Relaxed point defects in InI (Cmcm)

Each is one defect in a periodic cell, named by the atoms that it adds and removes. Nearby atoms may have rearranged, and its site needn't be the most stable one. Unless it was free, the lattice is the bulk crystal's, which may come from another functional.

One I vacancy (I23In24, charge +1), relaxed in r2SCAN+rVV10:
47
Lattice="0 -12.653 0 -7.2463 -6.3265 9.4228 -7.2463 -6.3265 -9.4228" pbc="T T T"
In -6.848 -13.484 -8.247
I -9.543 -14.627 -5.952
I -4.825 -14.568 -5.953
I -7.2 -8.217 -5.869
In -7.589 -11.373 -5.814
In -4.96 -5.114 -5.713
In -6.958 -13.877 -3.55
In -9.332 -20.124 -3.504
I -7.265 -17.09 -3.509
I -4.908 -10.758 -3.539
I -9.77 -10.735 -3.516
In -4.529 -7.597 -3.43
In -12.198 -11.439 -1.362
In -9.932 -17.763 -1.162
I -4.768 -14.552 -1.151
I -9.632 -14.539 -1.22
In -7.534 -11.491 -1.155
In -2.837 -11.534 -1.205
I -7.201 -8.24 -1.187
In -5.159 -5.161 -1.152
I -12.066 -20.896 -1.123
I -2.294 -8.304 -1.125
In -9.358 -20.193 1.174
I -7.334 -17.075 1.173
I -12.123 -17.047 1.171
In -6.962 -13.879 1.174
In -2.159 -13.908 1.171
In -11.762 -13.78 1.174
I -9.688 -10.764 1.172
I -4.96 -10.745 1.17
In -4.461 -7.524 1.176
I -2.462 -4.427 1.169
In -9.937 -17.764 3.506
I -4.772 -14.558 3.493
In -7.534 -11.489 3.496
In -2.833 -11.537 3.547
I -7.204 -8.241 3.535
In -5.16 -5.162 3.497
I -9.63 -14.541 3.562
In -9.343 -20.123 5.848
In -4.535 -7.601 5.775
I -7.265 -17.09 5.863
In -6.958 -13.88 5.897
I -4.912 -10.76 5.878
I -9.77 -10.731 5.859
In -7.585 -11.374 8.158
I -7.207 -8.221 8.2

One I vacancy (I23In24, charge -1), relaxed in r2SCAN+rVV10:
47
Lattice="0 -12.653 0 -7.2463 -6.3265 9.4228 -7.2463 -6.3265 -9.4228" pbc="T T T"
In -6.823 -14.694 -8.246
In -5.455 -4.859 -6.625
In -7.502 -11.871 -6.176
I -9.586 -14.579 -5.961
I -7.138 -8.306 -5.941
I -4.604 -14.581 -5.728
In -4.668 -6.726 -4.165
I -9.586 -10.813 -3.682
In -9.321 -20.259 -3.619
I -7.336 -17.021 -3.589
In -6.859 -13.794 -3.475
I -4.88 -10.696 -3.49
In -11.898 -13.139 -2.975
I -11.865 -20.901 -1.327
In -9.938 -17.757 -1.328
In -2.808 -11.487 -1.251
I -9.626 -14.523 -1.155
In -7.547 -11.402 -1.226
I -7.227 -8.208 -1.202
In -5.196 -5.264 -1.234
I -4.765 -14.573 -1.142
I -2.322 -8.268 -1.123
In -12.671 -11.206 -0.527
In -9.322 -20.048 1.181
I -12.056 -17.158 1.175
I -7.313 -17.074 1.173
In -11.879 -14.032 1.18
In -7.008 -13.821 1.177
In -2.03 -13.791 1.179
I -9.757 -10.743 1.18
I -4.957 -10.731 1.167
In -4.397 -7.532 1.16
I -2.46 -4.439 1.177
I -4.769 -14.57 3.493
I -9.625 -14.524 3.505
I -7.218 -8.206 3.549
In -5.181 -5.249 3.545
In -2.815 -11.476 3.606
In -7.539 -11.399 3.583
In -9.949 -17.757 3.681
In -6.887 -13.813 5.836
I -7.326 -17.037 5.922
I -4.886 -10.69 5.851
In -9.317 -20.251 5.968
I -9.567 -10.793 6.044
I -7.135 -8.301 8.3
In -7.493 -11.862 8.535

One I vacancy (I23In24, charge -2, atomic moments summing to 0.4 μB), loosely relaxed in r2SCAN+rVV10:
47
Lattice="0 -12.653 0 -7.2463 -6.3265 9.4228 -7.2463 -6.3265 -9.4228" pbc="T T T"
In -7.165 -14.754 -8.055
In -5.979 -17.352 -6.882
In -7.447 -11.975 -6.265
In -9.804 -17.704 -5.875
I -7.169 -8.331 -5.906
I -4.6 -14.613 -5.779
I -9.734 -14.497 -5.819
In -4.866 -6.389 -4.466
In -9.403 -20.252 -3.597
I -9.571 -10.773 -3.602
In -6.753 -13.621 -3.479
I -4.807 -10.712 -3.483
I -7.436 -16.944 -3.428
In -11.895 -13.032 -2.93
In -5.148 -5.406 -1.37
In -9.912 -17.725 -1.278
In -2.733 -11.572 -1.277
I -11.92 -20.892 -1.212
I -4.717 -14.609 -1.155
In -7.542 -11.413 -1.152
I -7.2 -8.191 -1.204
I -9.625 -14.488 -1.124
I -2.311 -8.314 -1.101
In -12.552 -11.24 -0.513
In -4.466 -7.558 1.135
In -9.362 -20.086 1.186
I -12.079 -17.17 1.224
I -7.291 -17.085 1.154
In -11.9 -13.962 1.228
In -6.995 -13.884 1.173
In -2.019 -13.85 1.166
I -9.682 -10.765 1.169
I -4.868 -10.77 1.166
I -2.427 -4.467 1.189
I -4.72 -14.579 3.493
I -9.661 -14.473 3.515
I -7.179 -8.226 3.521
In -7.451 -11.434 3.553
In -5.165 -5.316 3.564
In -9.897 -17.737 3.664
I -4.796 -10.783 5.797
In -9.298 -20.325 5.938
I -7.318 -17.015 5.891
In -6.831 -13.753 5.854
I -9.512 -10.81 5.985
I -7.123 -8.334 8.266
In -7.423 -12.027 8.673

One In vacancy (I24In23, charge -1), relaxed in r2SCAN+rVV10:
47
Lattice="0 -12.653 0 -7.2463 -6.3265 9.4228 -7.2463 -6.3265 -9.4228" pbc="T T T"
I -7.305 -17.057 -8.255
In -7.475 -11.53 -5.958
In -9.922 -17.747 -5.903
I -9.596 -14.533 -5.898
I -4.768 -14.534 -5.878
I -7.191 -8.234 -5.893
In -5.169 -5.075 -5.94
In -6.889 -13.851 -3.585
I -9.691 -10.789 -3.565
In -4.517 -7.479 -3.56
In -9.424 -20.203 -3.504
I -7.319 -17.059 -3.524
In -11.757 -13.812 -3.52
I -4.898 -10.73 -3.53
I -12.013 -20.871 -1.191
In -9.999 -17.786 -1.178
I -9.62 -14.55 -1.168
I -4.766 -14.56 -1.184
In -7.553 -11.466 -1.209
In -2.671 -11.413 -1.167
I -7.217 -8.226 -1.167
I -2.361 -8.202 -1.18
In -5.141 -5.138 -1.176
In -12.409 -11.415 -1.138
In -9.456 -20.205 1.172
I -12.167 -17.091 1.171
I -7.308 -17.072 1.177
In -11.826 -13.856 1.181
In -6.931 -13.841 1.178
In -2.041 -13.786 1.173
I -9.726 -10.756 1.178
I -4.878 -10.747 1.176
In -4.477 -7.518 1.181
I -2.451 -4.438 1.182
In -10.004 -17.79 3.524
I -9.619 -14.553 3.521
I -4.762 -14.565 3.536
I -7.221 -8.221 3.522
In -5.14 -5.138 3.53
In -7.553 -11.465 3.56
In -9.424 -20.199 5.862
I -7.318 -17.063 5.88
In -6.879 -13.853 5.943
I -9.691 -10.786 5.915
I -4.895 -10.736 5.881
I -7.19 -8.236 8.244
In -7.5 -11.536 8.303

One interstitial I atom (I25In24, charge +1), relaxed in r2SCAN+rVV10:
49
Lattice="0 -12.653 0 -7.2463 -6.3265 9.4228 -7.2463 -6.3265 -9.4228" pbc="T T T"
In -6.936 -13.653 -8.258
I -9.013 -17.66 -6.646
In -5.504 -5.062 -6.063
I -4.742 -14.556 -5.928
I -9.464 -14.159 -5.923
In -7.111 -11.414 -5.916
I -7.14 -8.311 -5.809
In -10.427 -18.864 -4.697
I -9.572 -10.83 -3.796
In -6.921 -13.849 -3.585
In -4.532 -7.355 -3.644
I -4.785 -10.71 -3.474
I -7.207 -16.985 -3.318
In -9.151 -8.094 -3.197
I -11.712 -20.804 -1.486
In -12.055 -11.403 -1.461
I -9.627 -14.49 -1.256
I -2.367 -8.181 -1.269
In -7.328 -11.496 -1.163
I -7.184 -8.123 -1.208
In -4.972 -5.039 -1.166
I -4.755 -14.497 -1.147
In -2.737 -11.438 -1.054
In -9.759 -17.672 -1.038
I -14.079 -23.032 0.477
In -2.085 -14.056 0.913
I -5.109 -10.647 1.01
I -12.04 -16.996 1.128
In -11.861 -13.766 1.075
In -7.085 -13.827 1.085
I -9.722 -10.73 1.066
I -7.324 -17.015 1.159
In -4.349 -7.483 1.154
I -2.323 -4.56 1.165
In -9.535 -20.191 1.301
I -4.794 -14.522 3.34
In -7.604 -11.394 3.398
In -5.191 -5.251 3.404
I -9.637 -14.464 3.479
I -7.225 -8.169 3.496
In -9.895 -17.698 3.572
I -7.258 -17.072 5.771
In -7.15 -13.917 5.841
I -9.729 -10.717 5.848
I -4.963 -10.689 5.826
In -4.454 -7.432 5.79
In -9.348 -20.132 5.903
I -6.989 -8.229 8.049
In -7.551 -11.464 8.168

One interstitial I atom (I25In24, charge -1), relaxed in r2SCAN+rVV10:
49
Lattice="0 -12.653 0 -7.2463 -6.3265 9.4228 -7.2463 -6.3265 -9.4228" pbc="T T T"
I -7.389 -17.081 -8.057
In -7.287 -13.79 -7.981
In -7.652 -11.352 -5.864
I -9.818 -14.551 -5.806
I -4.886 -14.516 -5.8
I -7.285 -8.18 -5.814
In -5.113 -5.112 -5.85
In -3.847 -7.387 -3.561
In -9.185 -19.808 -3.511
I -7.358 -17.06 -3.527
In -7.035 -13.738 -3.535
I -9.806 -10.877 -3.534
I -4.917 -10.656 -3.542
I -9.827 -14.531 -1.259
I -4.865 -14.522 -1.276
In -2.864 -11.523 -1.187
In -7.666 -11.38 -1.193
I -7.254 -8.195 -1.236
In -5.08 -5.129 -1.235
In -10.166 -17.733 -1.088
In -12.517 -11.427 -1.013
I -2.515 -8.375 -0.751
I -12.139 -20.734 -0.469
In -7.253 -13.812 0.906
I -7.368 -17.094 0.977
In -11.953 -13.821 1.129
In -2.125 -13.843 1.08
In -9.351 -20.153 1.247
I -12.346 -17.024 1.189
I -9.807 -10.773 1.162
I -5.062 -10.713 1.17
In -4.703 -7.518 1.232
I -2.553 -4.461 1.182
I -4.877 -14.44 2.831
I -9.744 -14.724 3.085
In -5.25 -5.109 3.356
In -10.139 -17.878 3.532
In -7.485 -11.565 3.507
In -2.895 -11.43 3.454
I -7.243 -8.192 3.599
In -9.418 -20.057 5.886
I -7.364 -17.282 5.868
In -4.861 -14.735 5.895
I -7.689 -13.64 5.876
I -5.006 -10.784 5.886
I -9.767 -10.5 5.877
In -4.832 -7.426 5.883
In -7.462 -11.563 8.229
I -7.243 -8.188 8.154

One interstitial In atom (I24In25, charge +3), relaxed in r2SCAN+rVV10:
49
Lattice="0 -12.653 0 -7.2463 -6.3265 9.4228 -7.2463 -6.3265 -9.4228" pbc="T T T"
I -7.285 -17.013 -8.188
In -6.933 -13.837 -8.087
In -9.983 -17.689 -5.851
I -9.582 -14.499 -5.856
I -7.11 -8.214 -5.87
In -5.204 -5.099 -5.864
I -4.741 -14.533 -5.843
In -7.603 -11.429 -5.84
In -9.37 -20.153 -3.685
In -6.923 -13.857 -3.589
In -4.4 -7.398 -3.578
I -7.283 -17.012 -3.522
In -11.761 -13.787 -3.542
I -9.743 -10.701 -3.529
I -4.887 -10.619 -3.366
In -9.867 -17.649 -1.449
In -7.637 -11.643 -1.26
I -11.946 -20.853 -1.164
I -9.609 -14.48 -1.162
I -4.694 -14.483 -1.154
I -7.247 -8.217 -1.184
In -5.152 -5.136 -1.154
In -12.395 -11.61 -1.052
I -2.391 -8.124 -1.068
In -2.684 -11.341 -0.769
In -9.545 -20.612 0.524
I -12.046 -17.036 1.145
I -7.372 -16.974 1.201
I -9.708 -10.725 1.241
In -6.909 -13.686 1.295
I -4.974 -10.625 1.297
In -4.533 -7.411 1.277
I -2.507 -4.37 1.261
In -11.627 -13.851 1.367
In -2.139 -13.842 1.37
In -9.72 -18.436 2.237
I -9.531 -14.531 3.627
I -4.816 -14.52 3.589
In -7.367 -11.185 3.585
In -5.159 -5.102 3.602
I -7.329 -8.101 3.666
In -9.791 -18.153 4.962
In -6.983 -13.65 5.787
I -9.729 -10.718 5.95
I -4.916 -10.66 5.905
I -7.356 -16.946 6.047
In -9.41 -20.551 6.387
I -7.254 -8.21 8.323
In -7.606 -11.615 8.413

One interstitial In atom (I24In25, charge +1), loosely relaxed in r2SCAN+rVV10:
49
Lattice="0 -12.653 0 -7.2463 -6.3265 9.4228 -7.2463 -6.3265 -9.4228" pbc="T T T"
I -7.197 -17.137 -8.15
In -6.883 -13.846 -8.163
I -7.221 -8.222 -5.963
In -9.926 -17.776 -5.929
I -4.715 -14.613 -5.876
In -7.6 -11.528 -5.865
In -5.003 -5.155 -5.936
I -9.568 -14.572 -5.794
In -5.285 -7.622 -3.56
In -9.421 -20.166 -3.538
I -7.223 -17.169 -3.534
In -6.906 -13.927 -3.535
In -11.733 -13.794 -3.532
I -9.723 -10.734 -3.54
I -4.829 -10.707 -3.546
I -9.569 -14.572 -1.272
In -12.524 -11.444 -1.259
I -4.705 -14.621 -1.206
In -7.595 -11.526 -1.214
I -11.967 -20.868 -1.123
In -9.923 -17.769 -1.142
In -2.787 -11.454 -1.106
I -7.208 -8.227 -1.132
In -4.985 -5.178 -1.144
I -2.309 -8.362 -0.605
In -11.832 -13.796 0.995
I -7.18 -17.15 1.069
I -12.227 -17.053 1.081
In -6.869 -13.856 1.077
In -2.17 -13.853 1.129
I -9.698 -10.762 1.125
In -9.384 -20.177 1.215
I -2.463 -4.433 1.225
I -4.983 -10.731 1.27
In -4.594 -7.48 1.375
I -9.536 -14.699 2.947
In -10.035 -17.787 3.442
In -7.503 -11.382 3.447
I -4.741 -14.544 3.488
I -7.254 -8.19 3.585
In -5.28 -5.117 3.615
In -9.43 -20.003 5.883
I -7.439 -16.875 5.892
In -9.529 -13.73 5.876
In -6.482 -13.616 5.9
I -4.872 -10.722 5.887
I -9.702 -10.556 5.881
I -7.252 -8.179 8.197
In -7.511 -11.36 8.319

One interstitial In atom (I24In25, charge +2, atomic moments summing to 0.7 μB), relaxed in r2SCAN+rVV10:
49
Lattice="0 -12.653 0 -7.2463 -6.3265 9.4228 -7.2463 -6.3265 -9.4228" pbc="T T T"
I -7.236 -17.112 -8.179
In -6.866 -13.84 -8.146
In -5.023 -5.134 -5.97
In -9.913 -17.769 -5.926
I -4.694 -14.611 -5.868
I -7.175 -8.239 -5.894
I -9.586 -14.57 -5.804
In -7.618 -11.544 -5.837
In -9.415 -20.154 -3.537
I -7.209 -17.176 -3.534
In -6.899 -13.94 -3.536
In -11.723 -13.803 -3.534
I -9.742 -10.739 -3.538
I -4.817 -10.693 -3.544
In -5.245 -7.626 -3.546
I -9.586 -14.573 -1.266
In -12.554 -11.443 -1.268
I -12.021 -20.841 -1.206
I -4.686 -14.623 -1.215
In -7.615 -11.544 -1.241
I -7.166 -8.239 -1.184
In -9.909 -17.767 -1.148
In -2.786 -11.462 -1.113
In -5.015 -5.15 -1.115
I -2.305 -8.296 -0.679
In -11.852 -13.804 0.996
I -12.181 -17.058 1.115
I -7.212 -17.123 1.092
In -2.149 -13.85 1.132
In -6.857 -13.846 1.058
I -9.707 -10.737 1.085
In -9.373 -20.173 1.213
I -4.93 -10.73 1.232
I -2.467 -4.408 1.265
In -4.612 -7.473 1.371
I -9.522 -14.63 3.028
In -7.495 -11.372 3.382
In -10.035 -17.795 3.457
I -4.776 -14.515 3.557
I -7.251 -8.211 3.572
In -5.306 -5.111 3.627
In -9.409 -20.057 5.885
I -7.459 -16.879 5.892
In -9.502 -13.733 5.882
In -6.502 -13.598 5.89
I -4.915 -10.789 5.888
I -9.703 -10.694 5.884
I -7.251 -8.206 8.205
In -7.501 -11.359 8.382

In in place of one I atom (I23In25, charge +2), relaxed in r2SCAN+rVV10:
48
Lattice="0 -12.653 0 -7.2463 -6.3265 9.4228 -7.2463 -6.3265 -9.4228" pbc="T T T"
In -7.518 -18.578 -8.266
In -6.853 -13.54 -8.242
I -9.517 -14.562 -5.938
I -4.8 -14.493 -5.905
I -7.15 -8.162 -5.888
In -9.941 -17.713 -5.83
In -7.533 -11.32 -5.823
In -4.985 -4.986 -5.734
In -7.028 -13.831 -3.559
In -9.357 -20.116 -3.506
I -7.274 -17.047 -3.501
I -9.748 -10.726 -3.519
I -4.842 -10.704 -3.486
In -4.511 -7.517 -3.48
In -2.707 -11.408 -1.262
In -12.207 -11.287 -1.334
I -12.048 -20.804 -1.172
In -9.948 -17.747 -1.153
I -9.617 -14.51 -1.21
I -4.769 -14.541 -1.15
In -7.51 -11.431 -1.165
I -7.195 -8.219 -1.182
I -2.274 -8.25 -1.143
In -5.191 -5.194 -1.148
In -9.336 -20.151 1.175
I -7.331 -17.052 1.175
I -12.115 -17.022 1.174
In -2.74 -14.133 1.171
In -11.626 -13.761 1.173
In -7.06 -13.831 1.17
I -4.84 -10.807 1.174
I -9.726 -10.73 1.175
In -4.521 -7.592 1.171
I -2.454 -4.471 1.164
In -9.952 -17.755 3.503
I -9.607 -14.517 3.549
I -4.764 -14.537 3.492
In -7.504 -11.433 3.508
I -7.19 -8.22 3.529
In -5.182 -5.19 3.493
In -9.36 -20.132 5.849
I -7.265 -17.054 5.847
I -4.838 -10.705 5.825
In -4.531 -7.518 5.831
In -7.027 -13.84 5.897
I -9.744 -10.738 5.87
In -7.525 -11.335 8.16
I -7.129 -8.17 8.226

In in place of one I atom (I23In25, charge -2), loosely relaxed in r2SCAN+rVV10:
48
Lattice="0 -12.653 0 -7.2463 -6.3265 9.4228 -7.2463 -6.3265 -9.4228" pbc="T T T"
In -7.549 -17.148 -8.271
In -6.799 -14.292 -8.217
In -9.517 -17.745 -6.11
In -7.465 -11.572 -6.053
In -5.61 -5.006 -6.087
I -7.278 -8.223 -6.015
I -9.636 -14.583 -5.822
I -4.716 -14.58 -5.844
In -4.495 -7.224 -3.852
In -9.414 -20.04 -3.749
I -4.977 -10.704 -3.686
I -9.635 -10.815 -3.59
I -7.305 -17.082 -3.451
In -6.984 -13.792 -3.539
In -11.732 -13.518 -3.221
I -4.829 -14.634 -1.281
I -11.972 -20.903 -1.228
In -10.104 -17.864 -1.237
In -7.508 -11.4 -1.206
I -2.395 -8.262 -1.249
I -7.153 -8.245 -1.176
I -9.55 -14.595 -1.119
In -5.044 -5.238 -1.144
In -12.846 -11.355 -1.009
In -2.309 -11.432 -0.982
In -9.227 -20.106 1.168
I -7.229 -17.136 1.173
I -12.14 -17.006 1.168
In -6.915 -13.844 1.173
In -2.355 -13.8 1.173
In -11.681 -13.589 1.167
I -9.665 -10.767 1.18
I -4.86 -10.823 1.178
In -4.486 -7.683 1.175
I -2.527 -4.458 1.17
I -9.555 -14.588 3.453
I -7.155 -8.243 3.519
In -5.05 -5.248 3.489
In -10.1 -17.856 3.573
I -4.83 -14.632 3.624
In -7.495 -11.406 3.555
I -7.32 -17.094 5.789
In -6.96 -13.791 5.902
I -9.635 -10.809 5.932
I -4.986 -10.717 6.031
In -9.388 -20.062 6.073
In -7.473 -11.571 8.392
I -7.282 -8.227 8.365

In in place of one I atom (I23In25, charge -4), loosely relaxed in r2SCAN+rVV10:
48
Lattice="0 -12.653 0 -7.2463 -6.3265 9.4228 -7.2463 -6.3265 -9.4228" pbc="T T T"
In -7.458 -17.074 -8.256
In -7.23 -14.318 -8.25
In -7.455 -11.855 -6.333
In -5.626 -5.259 -6.256
In -9.417 -17.685 -6.222
I -4.859 -14.499 -5.932
I -7.234 -8.276 -5.897
I -9.692 -14.543 -5.737
In -4.422 -6.932 -3.991
In -9.514 -19.805 -3.909
In -6.949 -13.603 -3.589
I -4.897 -10.777 -3.573
I -7.308 -17.097 -3.464
I -9.668 -10.699 -3.454
In -11.667 -13.238 -3.089
In -10.141 -17.947 -1.278
I -4.803 -14.636 -1.285
I -2.443 -8.221 -1.328
In -7.554 -11.37 -1.204
In -5.08 -5.307 -1.201
I -12.097 -20.82 -1.142
I -9.526 -14.617 -1.105
I -7.154 -8.221 -1.106
In -2.181 -11.377 -0.863
In -12.877 -11.582 -0.825
In -9.333 -20.112 1.169
I -7.232 -17.123 1.168
I -12.193 -16.979 1.173
In -6.84 -13.823 1.169
In -2.055 -13.79 1.182
In -11.627 -13.684 1.178
I -4.779 -10.848 1.175
I -9.762 -10.738 1.176
In -4.525 -7.681 1.169
I -2.548 -4.409 1.171
I -9.52 -14.623 3.456
In -7.551 -11.382 3.537
I -7.159 -8.227 3.455
In -5.085 -5.317 3.537
In -10.137 -17.951 3.624
I -4.81 -14.634 3.619
I -7.322 -17.114 5.802
I -9.662 -10.703 5.79
In -6.927 -13.594 5.94
I -4.906 -10.773 5.921
In -9.5 -19.838 6.239
I -7.233 -8.278 8.249
In -7.471 -11.865 8.677

In in place of one I atom (I23In25, charge +1, atomic moments summing to 0.4 μB), relaxed in r2SCAN+rVV10:
48
Lattice="0 -12.653 0 -7.2463 -6.3265 9.4228 -7.2463 -6.3265 -9.4228" pbc="T T T"
In -7.46 -18.226 -8.249
In -6.793 -13.562 -8.241
I -7.185 -8.14 -5.967
In -9.949 -17.75 -5.892
I -9.534 -14.584 -5.949
I -4.758 -14.526 -5.872
In -5.055 -5.027 -5.949
In -7.547 -11.356 -5.796
In -7.021 -13.855 -3.586
In -9.351 -20.12 -3.534
I -7.278 -17.068 -3.549
I -9.724 -10.722 -3.55
I -4.886 -10.675 -3.526
In -4.511 -7.445 -3.548
I -12.005 -20.844 -1.192
In -9.934 -17.739 -1.197
I -4.835 -14.553 -1.23
I -9.581 -14.526 -1.215
In -7.508 -11.433 -1.197
In -2.707 -11.444 -1.197
I -7.204 -8.214 -1.173
In -5.182 -5.152 -1.176
In -12.269 -11.331 -1.136
I -2.285 -8.27 -1.131
In -9.334 -20.142 1.174
I -12.107 -17.075 1.179
I -7.323 -17.06 1.17
In -2.625 -14.081 1.169
In -11.686 -13.843 1.173
In -7.01 -13.832 1.17
I -4.87 -10.807 1.172
I -9.725 -10.745 1.174
In -4.495 -7.558 1.168
I -2.455 -4.572 1.166
In -7.505 -11.438 3.535
I -7.196 -8.221 3.52
In -5.174 -5.151 3.513
In -9.941 -17.75 3.55
I -9.568 -14.537 3.555
I -4.83 -14.547 3.566
In -9.351 -20.134 5.88
I -7.265 -17.076 5.898
In -7.022 -13.865 5.931
I -9.709 -10.73 5.898
I -4.877 -10.68 5.859
In -4.543 -7.46 5.888
In -7.543 -11.367 8.135
I -7.174 -8.149 8.31

In in place of one I atom (I23In25, charge -1, atomic moments summing to 1.4 μB), relaxed in r2SCAN+rVV10:
48
Lattice="0 -12.653 0 -7.2463 -6.3265 9.4228 -7.2463 -6.3265 -9.4228" pbc="T T T"
In -7.504 -17.115 -8.254
In -7.139 -14.156 -8.248
In -7.478 -11.6 -6.069
In -5.515 -5.171 -6.092
In -9.755 -17.693 -5.978
I -4.785 -14.593 -5.894
I -7.206 -8.294 -5.9
I -9.648 -14.493 -5.835
In -4.478 -7.246 -3.78
In -9.394 -20.196 -3.588
I -7.331 -17.049 -3.506
In -6.86 -13.749 -3.548
I -9.66 -10.778 -3.549
I -4.85 -10.709 -3.546
In -11.725 -13.574 -3.3
I -12.027 -20.924 -1.185
In -10.039 -17.846 -1.24
I -4.744 -14.571 -1.204
In -7.559 -11.432 -1.188
I -7.176 -8.229 -1.178
I -2.409 -8.174 -1.243
In -5.118 -5.146 -1.197
I -9.563 -14.575 -1.14
In -2.513 -11.367 -1.104
In -12.755 -11.495 -0.994
In -9.337 -20.163 1.176
I -12.123 -17.065 1.174
I -7.258 -17.093 1.174
In -11.711 -13.827 1.173
In -6.895 -13.835 1.173
In -2.036 -13.803 1.171
I -9.727 -10.765 1.174
I -4.825 -10.786 1.171
In -4.563 -7.568 1.17
I -2.495 -4.438 1.165
I -9.557 -14.577 3.487
I -4.742 -14.573 3.544
In -7.551 -11.434 3.531
I -7.171 -8.228 3.532
In -5.11 -5.15 3.533
In -10.042 -17.846 3.586
I -7.326 -17.05 5.844
In -9.39 -20.198 5.936
In -6.852 -13.755 5.896
I -9.658 -10.776 5.897
I -4.848 -10.711 5.888
I -7.202 -8.292 8.243
In -7.481 -11.602 8.402

In in place of one I atom (I23In25, charge -3, atomic moments summing to 0.5 μB), loosely relaxed in r2SCAN+rVV10:
48
Lattice="0 -12.653 0 -7.2463 -6.3265 9.4228 -7.2463 -6.3265 -9.4228" pbc="T T T"
In -7.5 -17.068 -8.26
In -7.089 -14.226 -8.241
In -9.475 -17.702 -6.187
In -5.603 -5.126 -6.196
In -7.474 -11.675 -6.139
I -7.265 -8.251 -5.958
I -4.798 -14.547 -5.904
I -9.689 -14.57 -5.758
In -4.45 -7.04 -3.976
In -9.478 -19.883 -3.847
I -4.958 -10.761 -3.657
In -6.943 -13.779 -3.558
I -7.293 -17.107 -3.464
I -9.637 -10.767 -3.526
In -11.686 -13.339 -3.095
I -4.806 -14.647 -1.281
I -2.441 -8.239 -1.313
I -12.029 -20.882 -1.162
In -10.135 -17.933 -1.235
In -7.506 -11.398 -1.231
I -7.155 -8.248 -1.154
In -5.056 -5.298 -1.175
I -9.514 -14.629 -1.101
In -12.855 -11.456 -0.885
In -2.242 -11.39 -0.918
In -9.269 -20.135 1.171
I -7.206 -17.151 1.177
I -12.178 -16.985 1.171
In -6.881 -13.854 1.174
In -2.184 -13.787 1.167
In -11.63 -13.621 1.171
I -9.682 -10.771 1.184
I -4.824 -10.84 1.172
In -4.511 -7.697 1.168
I -2.528 -4.427 1.167
I -9.519 -14.63 3.45
I -7.155 -8.244 3.499
In -5.048 -5.311 3.52
In -10.144 -17.925 3.58
I -4.794 -14.643 3.621
In -7.496 -11.406 3.579
I -7.306 -17.127 5.803
In -6.92 -13.784 5.913
I -9.639 -10.765 5.871
I -4.951 -10.768 6.004
In -9.451 -19.939 6.151
I -7.264 -8.247 8.3
In -7.477 -11.691 8.491
